Relaxed point defects in Cd3BeTe4 (I-42m)

Each is one defect in a periodic cell, named by the atoms that it adds and removes. Nearby atoms may have rearranged, and its site needn't be the most stable one. Unless it was free, the lattice is the bulk crystal's, which may come from another functional.

Be in place of one Te atom (Be7Cd18Te23, charge +1, atomic moments summing to 0.5 μB), loosely relaxed in r2SCAN+rVV10:
48
Lattice="3.1524 -9.4571 -6.2452 3.1524 9.4571 -6.2452 9.4571 -3.1524 6.2452" pbc="T T T"
Cd 6.437 -3.31 -9.488
Be 6.861 -0.143 -9.24
Cd 6.72 2.572 -9.182
Te 5.11 -1.204 -7.864
Te 11.01 -1.19 -7.785
Te 5.089 4.707 -7.788
Te 7.745 -4.875 -7.624
Cd 9.511 -3.068 -6.335
Be 6.332 -6.289 -6.176
Cd 15.696 -3.132 -6.243
Be 5.995 -0.248 -5.86
Te 11.23 -4.818 -4.888
Te 7.762 -1.377 -4.789
Te 14.059 -1.312 -4.831
Te 4.857 1.491 -4.757
Te 11.17 1.466 -4.839
Te 7.785 4.805 -4.842
Te 7.634 -7.735 -4.704
Te 4.9 -4.94 -4.712
Te 4.937 7.993 -4.597
Cd 9.447 -6.204 -3.233
Cd 12.557 -3.015 -3.214
Cd 6.307 -3.11 -3.089
Cd 9.465 0.099 -3.081
Cd 6.355 3.164 -3.056
Cd 9.386 6.387 -3.096
Cd 3.116 0.042 -3.043
Cd 6.026 -8.372 -2.334
Te 10.805 -8.011 -1.516
Te 8.108 -4.494 -1.452
Te 10.92 4.582 -1.494
Te 4.559 -1.702 -1.376
Te 10.882 -1.69 -1.425
Te 1.717 1.776 -1.37
Te 8.019 1.732 -1.336
Cd 6.31 -6.36 -0.24
Be 3.305 -3.334 -0.109
Cd 12.643 0.057 -0.088
Be 9.388 -9.412 -0.041
Be 9.485 -3.119 0.006
Be 9.509 3.203 -0.031
Cd 6.268 0.012 0.135
Cd 12.46 -6.572 0.183
Te 10.96 -4.545 1.406
Te 10.894 1.74 1.389
Te 8.062 -1.741 1.461
Cd 9.581 -6.345 3.117
Cd 9.48 0.007 3.136

Be in place of one Te atom (Be7Cd18Te23, charge +3, atomic moments summing to 0.5 μB), relaxed in r2SCAN+rVV10:
48
Lattice="3.1524 -9.4571 -6.2452 3.1524 9.4571 -6.2452 9.4571 -3.1524 6.2452" pbc="T T T"
Cd 6.396 -3.154 -9.395
Te 7.768 -4.894 -7.741
Te 4.869 -1.368 -7.69
Te 11.196 -1.397 -7.651
Te 5.057 4.889 -7.68
Be 6.401 -6.311 -6.298
Cd 3.23 -3.32 -6.292
Cd 9.472 -3.201 -6.308
Be 3.206 0.061 -6.287
Cd 3.181 3.37 -6.267
Be 6.036 -0.336 -5.898
Te 7.873 -7.639 -4.879
Te 11.25 -4.868 -4.896
Te 14.101 -1.441 -4.937
Te 4.889 1.447 -4.853
Te 4.919 7.7 -4.898
Te 5.108 -4.847 -4.827
Te 7.868 -1.368 -4.845
Te 11.354 1.435 -4.847
Te 7.768 4.873 -4.819
Cd 6.75 -9.713 -3.52
Cd 2.989 -5.963 -3.516
Cd 12.614 -3.091 -3.284
Cd 9.559 0.119 -3.169
Cd 9.612 -6.293 -3.146
Cd 6.428 -3.066 -3.104
Cd 6.424 3.148 -3.067
Cd 3.223 0.007 -2.98
Te 10.946 -8.088 -1.509
Te 8.246 -4.473 -1.52
Te 10.962 4.596 -1.479
Te 4.707 -1.715 -1.4
Te 11.035 -1.688 -1.401
Te 1.795 1.789 -1.437
Te 8.168 1.751 -1.434
Be 9.543 -9.443 -0.087
Cd 0.104 0.007 -0.113
Be 3.288 -3.121 -0.024
Be 9.54 -3.088 -0.002
Cd 6.455 0.031 -0.013
Be 9.558 3.214 -0.036
Cd 6.792 -5.886 0.343
Te 11.063 -4.518 1.351
Te 8.102 -1.758 1.421
Te 10.901 1.815 1.444
Cd 6.342 -3.12 3.141
Cd 9.544 -0.028 3.051
Cd 9.588 -6.279 3.156

Be in place of one Te atom (Be7Cd18Te23, charge -3, atomic moments summing to 0.5 μB), loosely relaxed in r2SCAN+rVV10:
48
Lattice="3.1524 -9.4571 -6.2452 3.1524 9.4571 -6.2452 9.4571 -3.1524 6.2452" pbc="T T T"
Cd 6.341 -3.052 -9.406
Cd 6.824 2.641 -9.257
Cd 8.95 0.539 -9.223
Te 11.04 -1.254 -7.791
Te 5.074 4.764 -7.77
Te 7.744 -4.856 -7.723
Te 4.868 -1.423 -7.648
Be 7.487 1.224 -7.455
Cd 9.098 2.74 -6.644
Cd 9.466 -3.059 -6.298
Be 12.531 -0.045 -6.257
Cd 3.267 3.174 -6.306
Be 6.335 -6.233 -6.246
Cd 15.708 -3.173 -6.193
Be 6.338 0.029 -6.23
Be 6.28 6.266 -6.228
Te 7.788 4.892 -4.876
Te 7.71 -7.713 -4.841
Te 4.867 -4.879 -4.825
Te 11.197 -4.85 -4.843
Te 7.685 -1.453 -4.767
Te 14.042 -1.34 -4.838
Te 4.869 1.391 -4.772
Te 11.201 1.447 -4.849
Te 4.951 7.781 -4.838
Cd 9.506 -0.005 -3.185
Cd 6.346 3.202 -3.201
Cd 9.405 -6.237 -3.14
Cd 6.366 -3.245 -3.066
Cd 12.682 -3.105 -3.148
Cd 3.128 0.027 -3.083
Cd 12.675 3.024 -3.075
Cd 9.338 6.374 -3.091
Te 10.815 -8.061 -1.478
Te 8.05 1.732 -1.459
Te 10.867 4.568 -1.487
Te 4.569 -1.757 -1.434
Te 10.902 -1.727 -1.418
Te 1.706 1.771 -1.394
Te 8.032 -4.639 -1.304
Cd 12.582 -6.333 -0.077
Be 9.477 -3.17 0.006
Cd 6.287 0.006 -0.015
Be 9.465 3.171 -0.026
Te 8.038 -1.736 1.435
Te 10.915 1.752 1.394
Te 10.879 -4.595 1.462
Cd 9.468 0.028 3.102

One interstitial Cd atom (Be12Cd37Te48, charge +2), relaxed in r2SCAN+rVV10:
97
Lattice="-9.4571 -9.4571 -6.2452 9.4571 -9.4571 -6.2452 6.3047 -6.3047 12.4905" pbc="T T T"
Te -1.697 -17.148 -11.09
Cd 0.004 -15.741 -9.35
Te 1.402 -17.512 -7.672
Te -1.418 -14.021 -7.666
Te 4.887 -14.027 -7.689
Cd 3.156 -15.756 -6.267
Be 6.303 -12.608 -6.307
Cd -3.147 -15.742 -6.231
Be -6.288 -12.612 -6.237
Be -0.02 -12.605 -6.235
Cd -3.163 -9.458 -6.235
Be 0.084 -18.826 -6.126
Te 7.767 -14.075 -4.876
Te 4.837 -11.145 -4.878
Te 4.84 -17.532 -4.844
Te 1.38 -14.074 -4.842
Te -7.691 -11.153 -4.844
Te -1.429 -11.199 -4.813
Te -4.893 -7.725 -4.809
Te 1.366 -7.68 -4.759
Cd 3.152 -18.922 -3.085
Cd 6.314 -15.923 -3.142
Cd -0.023 -15.752 -3.081
Cd -3.153 -12.616 -3.118
Cd 2.994 -12.6 -3.146
Cd 9.617 -12.625 -3.146
Cd -6.283 -9.453 -3.104
Cd -0.031 -9.48 -3.12
Cd 6.289 -9.295 -3.144
Cd -3.154 -6.305 -3.141
Cd 3.162 -6.282 -3.119
Cd 6.302 -12.606 -2.906
Te 4.566 -20.655 -1.417
Te 1.732 -17.174 -1.418
Te 8.057 -17.198 -1.4
Te 4.557 -14.357 -1.441
Te -1.752 -14.343 -1.41
Te -4.559 -10.875 -1.426
Te 1.712 -10.861 -1.402
Te 8.053 -10.861 -1.446
Te -1.76 -8.04 -1.424
Te 4.548 -8.021 -1.399
Te 1.73 -4.547 -1.423
Cd 0.163 -6.471 -0.128
Be 3.145 -22.047 0.013
Cd 6.3 -18.932 0.018
Be 9.459 -15.761 0.008
Cd -6.278 -12.601 0.01
Cd -0.023 -12.619 0.015
Be -3.15 -9.475 0.007
Be 3.164 -9.476 0.008
Be 3.056 -15.85 0.119
Cd 6.316 -12.611 0.234
Te 8.042 -20.652 1.44
Te 1.735 -20.637 1.436
Te -1.736 -17.172 1.439
Te 4.572 -17.184 1.447
Te 10.864 -17.167 1.432
Te -4.567 -14.339 1.441
Te -1.742 -10.873 1.438
Te 10.879 -10.882 1.446
Te 4.566 -4.57 1.436
Te 8.068 -14.372 1.485
Te 1.726 -14.339 1.451
Te 4.552 -10.861 1.481
Te 1.782 -8.089 1.48
Te 8.028 -8.036 1.45
Cd 3.135 -18.922 3.146
Cd 9.458 -18.909 3.11
Cd -0.018 -15.773 3.149
Cd 12.612 -15.765 3.107
Cd -3.152 -12.609 3.132
Cd -0.01 -9.489 3.137
Cd 3.181 -6.297 3.139
Cd 6.273 -15.76 3.159
Cd 3.131 -12.62 3.169
Cd 9.455 -12.583 3.161
Cd 6.306 -9.441 3.169
Te 1.413 -17.5 4.826
Te 7.72 -17.516 4.824
Te -1.413 -14.013 4.822
Te 4.881 -14.025 4.842
Te 11.213 -14.026 4.82
Te 1.408 -11.189 4.843
Te 7.711 -11.194 4.841
Te 4.883 -7.715 4.842
Te 1.436 -4.9 4.847
Cd 9.29 -15.594 6.122
Cd -3.145 -15.757 6.213
Be -0.001 -12.611 6.261
Be 6.278 -12.592 6.26
Cd 9.435 -9.46 6.273
Cd 3.143 -9.448 6.255
Be 6.3 -6.303 6.265
Te 4.873 -11.179 7.679
Cd 6.295 -9.456 9.353
Te 4.568 -8.038 11.052

Te in place of one Cd atom (Be12Cd35Te49, charge +2), relaxed in r2SCAN+rVV10:
96
Lattice="-9.4571 -9.4571 -6.2452 9.4571 -9.4571 -6.2452 6.3047 -6.3047 12.4905" pbc="T T T"
Cd 0.049 -15.715 -9.317
Te 1.41 -17.502 -7.667
Te -1.441 -14.017 -7.667
Te 4.914 -13.999 -7.677
Cd 3.151 -15.756 -6.221
Be 0 -12.609 -6.246
Te 9.451 -9.454 -6.236
Be 6.262 -12.654 -6.145
Te 4.891 -17.49 -4.828
Te 7.724 -14.054 -4.805
Te 1.416 -14.025 -4.828
Te -1.41 -11.197 -4.821
Te 4.857 -11.194 -4.81
Te -4.86 -7.723 -4.803
Te 1.398 -7.726 -4.831
Te 7.601 -7.616 -4.752
Cd 3.132 -18.888 -3.15
Cd 3.144 -6.336 -3.157
Cd 0.001 -15.76 -3.131
Cd 6.285 -15.781 -3.098
Cd 9.393 -12.66 -3.064
Cd -3.136 -12.608 -3.133
Cd 3.125 -12.625 -3.102
Cd 0.002 -9.462 -3.125
Cd 6.242 -9.522 -3.066
Cd -6.255 -9.403 -3.071
Cd -3.124 -6.309 -3.093
Te 4.561 -20.623 -1.442
Te 1.733 -17.178 -1.432
Te 8.046 -17.178 -1.425
Te -1.736 -14.35 -1.438
Te 4.559 -14.347 -1.429
Te -4.557 -10.89 -1.425
Te 1.731 -10.871 -1.427
Te 8.037 -10.87 -1.416
Te -1.73 -8.053 -1.421
Te 4.55 -8.023 -1.415
Te 1.735 -4.597 -1.443
Be 3.201 -3.202 -0.093
Cd 6.3 -18.89 -0.004
Be -3.153 -15.758 -0.025
Be 3.145 -15.761 -0.007
Be 9.451 -15.759 0
Cd -0.004 -12.611 -0.016
Cd 6.282 -12.621 0.012
Cd 12.596 -12.594 -0.005
Be -3.154 -9.455 0.001
Be 3.145 -9.468 0.003
Be 9.451 -9.457 0.012
Cd 0.005 -6.332 0.006
Cd 6.313 -6.318 0.002
Te 8.036 -20.628 1.442
Te 4.563 -17.168 1.418
Te 10.866 -17.199 1.416
Te 8.033 -14.35 1.416
Te -4.561 -14.347 1.412
Te 1.739 -14.332 1.421
Te -1.726 -10.868 1.421
Te 4.564 -10.873 1.428
Te 10.866 -10.874 1.428
Te 1.742 -8.05 1.43
Te 8.041 -8.042 1.432
Te 4.55 -4.553 1.43
Te 1.841 -1.846 1.493
Cd 3.171 -18.913 3.09
Cd 9.451 -18.888 3.149
Cd 0.052 -15.827 3.068
Cd 6.299 -15.759 3.114
Cd 12.564 -15.7 3.063
Cd -3.215 -12.556 3.072
Cd 3.164 -12.613 3.123
Cd 9.423 -12.603 3.096
Cd 6.301 -9.464 3.115
Cd -0.006 -9.444 3.123
Cd 3.151 -6.318 3.117
Te 1.442 -17.5 4.809
Te 7.702 -17.493 4.816
Te 4.892 -14.022 4.812
Te 11.163 -14.03 4.799
Te -1.32 -13.933 4.757
Te 1.383 -11.223 4.808
Te 7.717 -11.195 4.816
Te 4.891 -7.725 4.81
Te 1.432 -4.899 4.823
Be 12.554 -12.565 6.147
Cd 3.186 -15.761 6.243
Cd 9.428 -15.762 6.239
Be 6.302 -12.609 6.236
Cd 3.155 -9.452 6.229
Cd 9.453 -9.456 6.198
Be 0.043 -12.568 6.347
Te 4.865 -11.199 7.658
Te 11.202 -11.21 7.667
Te 7.716 -7.718 7.655
Cd 6.368 -9.509 9.307
Te 4.477 -8.136 11.001

One interstitial Be atom (Be13Cd36Te48, charge +2), relaxed in r2SCAN+rVV10:
97
Lattice="-9.4571 -9.4571 -6.2452 9.4571 -9.4571 -6.2452 6.3047 -6.3047 12.4905" pbc="T T T"
Te -1.744 -17.157 -11.079
Cd -0.052 -15.741 -9.36
Te 1.369 -17.536 -7.726
Te -1.425 -13.999 -7.656
Te 4.92 -14.127 -7.615
Be -6.285 -12.606 -6.251
Cd -3.145 -15.758 -6.241
Cd 2.926 -15.757 -6.244
Be -0.018 -12.586 -6.23
Be 6.305 -12.55 -6.241
Te 1.441 -20.321 -4.854
Te 4.919 -17.391 -4.873
Te 7.693 -14.129 -4.869
Te -4.881 -14.017 -4.823
Te 1.369 -13.977 -4.758
Te -1.444 -11.164 -4.805
Te 4.891 -11.18 -4.817
Te -4.928 -7.773 -4.843
Te 1.441 -7.676 -4.829
Cd -3.157 -6.308 -3.309
Cd 0.095 -9.48 -3.204
Cd -0.046 -15.776 -3.121
Cd -3.152 -12.621 -3.116
Cd 3.144 -12.547 -3.112
Cd -6.324 -9.513 -3.134
Cd 6.31 -9.431 -3.137
Cd 3.213 -6.299 -3.139
Cd 3.058 -18.949 -3.048
Cd 9.548 -12.592 -3.033
Cd 6.306 -15.758 -2.933
Te 4.599 -20.636 -1.452
Te 1.782 -4.529 -1.486
Te 8.073 -17.22 -1.388
Te 1.728 -17.136 -1.42
Te -1.747 -14.347 -1.42
Te 4.535 -14.292 -1.398
Te -4.57 -10.877 -1.434
Te 8.013 -10.894 -1.442
Te 1.706 -10.847 -1.393
Te 4.578 -8.04 -1.423
Te -1.768 -7.936 -1.373
Cd 6.289 -25.194 -0.007
Be 3.157 -22.041 -0.02
Cd 0 -18.909 -0.002
Cd 6.294 -18.917 0.034
Be 3.156 -15.75 0.023
Be 9.463 -15.781 0.039
Cd -6.283 -12.628 -0.002
Cd -0.01 -12.634 0.012
Cd 6.314 -12.613 0.04
Be -3.156 -9.51 -0.003
Be 3.177 -9.455 0.005
Be 9.439 -9.472 -0.014
Be -3.149 -6.311 -0.001
Cd 0.227 -6.301 -0.001
Te 8.028 -20.691 1.428
Te 1.759 -20.627 1.408
Te -1.723 -17.166 1.423
Te 4.58 -17.162 1.441
Te 1.738 -14.341 1.442
Te 8.061 -14.346 1.438
Te -1.74 -10.877 1.42
Te 4.576 -10.873 1.432
Te 8.039 -8.054 1.413
Te 1.698 -1.763 1.397
Te 10.905 -17.194 1.459
Te 1.779 -8.077 1.483
Cd 3.152 -18.899 3.124
Cd 9.364 -18.88 3.059
Cd 0.001 -15.761 3.125
Cd 6.335 -15.766 3.132
Cd 12.614 -15.739 3.145
Cd -3.151 -12.625 3.1
Cd 3.168 -12.613 3.123
Cd 9.475 -12.586 3.108
Cd -0.005 -9.499 3.126
Cd 6.308 -9.456 3.119
Cd 3.202 -6.296 3.129
Te 1.418 -17.49 4.818
Te -1.425 -14.025 4.806
Te 4.91 -14.026 4.809
Te 11.199 -13.995 4.807
Te 1.423 -11.212 4.821
Te 7.736 -11.186 4.801
Te 4.906 -7.721 4.821
Te 1.437 -4.938 4.841
Te 7.745 -17.499 4.855
Cd 3.159 -15.751 6.205
Cd 9.484 -15.728 6.241
Be -0.006 -12.621 6.226
Be 6.317 -12.598 6.216
Cd 3.151 -9.451 6.213
Be 6.307 -6.308 6.25
Te 4.92 -11.156 7.64
Te 4.885 -4.904 7.675
Cd 6.302 -9.413 9.361
Te 4.564 -8.035 11.069

Te in place of one Be atom (Be11Cd36Te49, charge +2), relaxed in r2SCAN+rVV10:
96
Lattice="-9.4571 -9.4571 -6.2452 9.4571 -9.4571 -6.2452 6.3047 -6.3047 12.4905" pbc="T T T"
Cd -0.092 -15.607 -9.507
Te 1.686 -17.229 -7.962
Te -1.428 -14.01 -7.671
Te 4.938 -13.979 -7.713
Cd -3.265 -15.639 -6.315
Be 6.335 -12.591 -6.268
Te 0.01 -18.905 -6.245
Cd 3.29 -15.631 -6.162
Be -0.003 -12.597 -6.247
Cd 3.111 -9.469 -6.237
Te 7.706 -14.073 -4.876
Te -7.732 -11.176 -4.867
Te 4.859 -11.228 -4.858
Te -4.832 -7.696 -4.872
Te 7.725 -7.725 -4.853
Te 4.904 -17.496 -4.821
Te 1.421 -14.015 -4.826
Te -1.411 -11.199 -4.816
Te 1.407 -7.732 -4.802
Cd 9.555 -12.754 -3.269
Cd -6.151 -9.546 -3.269
Cd 6.154 -9.359 -3.255
Cd 6.328 -15.757 -3.116
Cd -3.134 -12.609 -3.131
Cd 3.145 -12.588 -3.108
Cd -0.004 -9.471 -3.116
Cd -3.131 -6.317 -3.121
Cd 3.137 -6.301 -3.134
Cd 3.303 -18.824 -2.985
Cd 0.1 -15.611 -2.978
Te 7.791 -11.127 -1.716
Te 4.518 -14.396 -1.463
Te 4.624 -20.676 -1.385
Te 1.724 -17.199 -1.382
Te 8.057 -17.164 -1.442
Te -1.755 -14.296 -1.372
Te -4.56 -10.876 -1.419
Te 1.738 -10.867 -1.421
Te -1.741 -8.059 -1.434
Te 4.557 -8.028 -1.414
Te 1.74 -4.573 -1.436
Cd -6.185 -12.724 -0.069
Cd 6.327 -18.872 0.003
Be -3.129 -15.778 0.022
Be 3.141 -15.773 0.025
Be 9.456 -15.767 -0.002
Cd 0.022 -12.584 0.043
Be -3.135 -9.46 0.002
Be 3.143 -9.454 0.003
Cd 0.021 -6.334 -0.042
Be 3.144 -3.145 -0.029
Cd 6.175 -12.727 0.071
Te 8.084 -20.609 1.387
Te -1.726 -17.186 1.44
Te 4.569 -17.18 1.429
Te 10.862 -17.161 1.432
Te 8.022 -14.362 1.415
Te 1.743 -14.346 1.436
Te -1.733 -10.856 1.438
Te 4.55 -10.884 1.425
Te 1.742 -8.041 1.425
Te -4.521 -14.38 1.465
Te 4.522 -4.521 1.458
Te 11.118 -11.133 1.731
Te 7.784 -7.794 1.73
Cd 3.134 -18.899 3.106
Cd 9.456 -18.892 3.127
Cd 0.01 -15.764 3.121
Cd 6.282 -15.772 3.133
Cd 12.612 -15.781 3.117
Cd -3.12 -12.602 3.12
Cd 3.138 -12.626 3.146
Cd 0.01 -9.45 3.12
Cd 3.148 -6.319 3.114
Cd 9.337 -12.769 3.268
Cd 6.145 -9.564 3.274
Te 1.418 -17.501 4.811
Te 7.707 -17.504 4.811
Te -1.396 -14.021 4.807
Te 4.896 -14.025 4.816
Te 1.418 -11.181 4.809
Te 1.421 -4.891 4.827
Te 11.216 -14.074 4.857
Te 7.711 -11.201 4.876
Te 4.843 -7.692 4.871
Cd 3.177 -15.785 6.212
Cd -3.145 -15.744 6.184
Be 0.013 -12.605 6.22
Be 12.6 -12.599 6.246
Be 6.285 -12.63 6.277
Cd 3.126 -9.469 6.28
Cd 9.45 -9.469 6.297
Te 4.887 -11.192 7.68
Te 11.197 -11.205 7.681
Cd 6.311 -9.469 9.363
Te 4.589 -8.036 11.051

One Be vacancy (Be11Cd36Te48, charge -2), relaxed in r2SCAN+rVV10:
95
Lattice="-9.4571 -9.4571 -6.2452 9.4571 -9.4571 -6.2452 6.3047 -6.3047 12.4905" pbc="T T T"
Cd 0.007 -18.903 -12.431
Te -1.727 -17.176 -11.008
Cd 0.111 -15.797 -9.33
Te -1.404 -14.049 -7.673
Te 4.904 -14.016 -7.687
Te 1.375 -17.536 -7.619
Cd 3.117 -15.801 -6.358
Be 6.311 -12.609 -6.255
Cd 3.151 -9.463 -6.251
Be -6.316 -12.585 -6.223
Be 0.004 -12.628 -6.25
Cd 3.114 -22.019 -6.131
Cd -3.104 -15.792 -6.127
Te 1.375 -20.279 -4.871
Te -1.366 -17.538 -4.876
Te 4.864 -17.508 -4.822
Te 1.408 -14.052 -4.826
Te -4.894 -14.007 -4.816
Te 7.723 -14.036 -4.837
Te -7.714 -11.185 -4.779
Te -1.41 -11.2 -4.813
Te 4.88 -11.202 -4.834
Te -4.859 -7.716 -4.844
Te 1.424 -7.707 -4.817
Cd 3.118 -19.023 -3.158
Cd -0.099 -15.802 -3.162
Cd 6.279 -15.769 -3.151
Cd -3.176 -12.586 -3.099
Cd 3.14 -12.638 -3.149
Cd 9.359 -12.552 -3.084
Cd 6.35 -9.554 -3.08
Cd 0.009 -9.455 -3.128
Cd -6.348 -9.35 -3.083
Cd -3.145 -6.295 -3.134
Cd 3.185 -6.315 -3.104
Te 1.742 -17.175 -1.475
Te 4.592 -20.655 -1.396
Te 8.046 -17.15 -1.437
Te 4.557 -14.357 -1.432
Te -1.736 -14.323 -1.407
Te -4.596 -10.858 -1.424
Te 1.753 -10.87 -1.435
Te 8.09 -10.82 -1.37
Te -1.736 -8.042 -1.435
Te 4.602 -8.04 -1.423
Te 1.747 -4.56 -1.43
Cd 0.02 -18.921 -0.058
Cd 6.346 -12.566 -0.129
Be 3.183 -22.087 0.032
Cd 6.32 -18.894 -0.005
Be -3.148 -15.752 0.012
Be 3.136 -15.78 -0.025
Be 9.464 -15.726 -0.003
Cd 0.009 -12.592 0
Be -3.172 -9.453 -0.002
Be 3.182 -9.449 -0.003
Cd 0.005 -6.306 -0.004
Te 1.743 -20.645 1.425
Te 8.064 -20.63 1.404
Te -1.716 -17.186 1.415
Te 4.561 -17.175 1.426
Te 10.875 -17.159 1.433
Te -4.556 -14.346 1.445
Te 1.744 -14.346 1.423
Te 8.055 -14.308 1.418
Te -1.736 -10.863 1.435
Te 4.608 -10.855 1.418
Te 1.754 -8.028 1.427
Cd 3.176 -18.932 3.139
Cd 9.465 -18.909 3.122
Cd 0.008 -15.764 3.119
Cd 6.332 -15.743 3.083
Cd 12.616 -15.749 3.138
Cd -3.147 -12.609 3.136
Cd 3.187 -12.587 3.086
Cd 9.565 -12.561 3.081
Cd 0.003 -9.434 3.118
Cd 6.359 -9.351 3.083
Cd 3.143 -6.269 3.147
Te 1.422 -17.498 4.818
Te 7.712 -17.494 4.807
Te -1.403 -14.03 4.824
Te 4.907 -14.019 4.802
Te 11.202 -14.03 4.847
Te 1.434 -11.184 4.795
Te 7.726 -11.193 4.775
Te 4.881 -7.707 4.835
Te 1.412 -4.849 4.818
Cd 3.179 -15.76 6.235
Be 0.025 -12.598 6.232
Be 6.33 -12.588 6.224
Cd 3.149 -9.442 6.249
Te 4.903 -11.182 7.664
Cd 6.317 -9.445 9.369
Te 4.588 -8.029 11.071

One Cd vacancy (Be12Cd35Te48, charge -2), relaxed in r2SCAN+rVV10:
95
Lattice="-9.4571 -9.4571 -6.2452 9.4571 -9.4571 -6.2452 6.3047 -6.3047 12.4905" pbc="T T T"
Te -1.624 -17.282 -11.276
Cd -0.103 -15.843 -9.483
Te 1.406 -17.51 -7.731
Te -1.39 -14.045 -7.7
Te 4.882 -14.028 -7.683
Cd -3.149 -15.759 -6.264
Cd 3.136 -15.788 -6.305
Be -0.002 -12.616 -6.257
Be 6.334 -12.581 -6.303
Cd -3.186 -9.457 -6.243
Te -1.406 -17.501 -4.829
Te 4.88 -17.499 -4.822
Te 1.416 -14.037 -4.825
Te 7.719 -14.017 -4.811
Te -1.422 -11.2 -4.818
Te 4.906 -11.189 -4.815
Te -4.905 -7.723 -4.817
Te 1.424 -7.719 -4.812
Cd 9.571 -12.531 -3.238
Cd -6.391 -9.571 -3.234
Cd 6.397 -9.344 -3.237
Cd 3.158 -18.929 -3.115
Cd -0.004 -15.76 -3.12
Cd 6.314 -15.756 -3.132
Cd -3.164 -12.611 -3.106
Cd 3.166 -12.602 -3.145
Cd -0.005 -9.458 -3.125
Cd -3.168 -6.308 -3.142
Cd 3.154 -6.286 -3.099
Te 8.053 -10.867 -1.488
Te 4.595 -8.063 -1.455
Te 4.569 -20.658 -1.431
Te 1.73 -17.178 -1.42
Te 8.047 -17.178 -1.425
Te -1.735 -14.345 -1.412
Te 4.564 -14.346 -1.423
Te -4.594 -10.861 -1.443
Te 1.736 -10.88 -1.427
Te -1.74 -8.044 -1.426
Te 1.734 -4.557 -1.424
Cd 6.309 -18.937 0.001
Be -3.152 -15.758 0.044
Be 3.146 -15.757 0.015
Be 9.474 -15.752 0
Cd 0.003 -12.607 0.027
Cd 6.338 -12.583 -0.046
Be -3.161 -9.47 -0.002
Be 3.167 -9.451 -0.012
Be 9.462 -9.462 -0.04
Cd -0.004 -6.282 -0.004
Be 3.183 -22.087 0.065
Cd -0.022 -18.885 0.064
Be 3.125 -3.129 0.066
Te 1.629 -1.63 1.217
Te 8.045 -20.661 1.426
Te 1.733 -20.637 1.441
Te 4.575 -17.177 1.434
Te 8.043 -14.331 1.423
Te -1.759 -10.89 1.446
Te 4.584 -10.872 1.421
Te 10.875 -10.873 1.412
Te 1.745 -8.037 1.423
Te 4.582 -4.584 1.435
Te 10.899 -17.144 1.45
Te 1.721 -14.361 1.458
Te -4.563 -14.348 1.48
Cd 3.142 -18.905 3.148
Cd 9.46 -18.921 3.095
Cd 6.309 -15.75 3.125
Cd 3.15 -12.601 3.116
Cd 9.476 -12.606 3.138
Cd -0.001 -9.461 3.11
Cd 6.311 -9.443 3.126
Cd 3.154 -6.299 3.14
Cd 12.7 -15.868 3.241
Cd -0.089 -15.653 3.239
Cd -3.048 -12.691 3.233
Te 1.399 -17.497 4.819
Te 7.727 -17.493 4.815
Te 4.885 -14.019 4.827
Te 11.211 -14.019 4.816
Te 1.428 -11.177 4.812
Te 7.721 -11.18 4.828
Te 4.896 -7.717 4.832
Te 1.405 -4.865 4.801
Te -1.526 -14.129 5.024
Cd 9.487 -15.757 6.243
Be -0.026 -12.635 6.179
Be 6.301 -12.595 6.263
Cd 3.152 -9.456 6.268
Cd 3.179 -3.181 6.262
Te 4.913 -11.168 7.707
Te 7.707 -7.709 7.736
Cd 6.194 -9.367 9.495
Te 4.677 -7.925 11.286
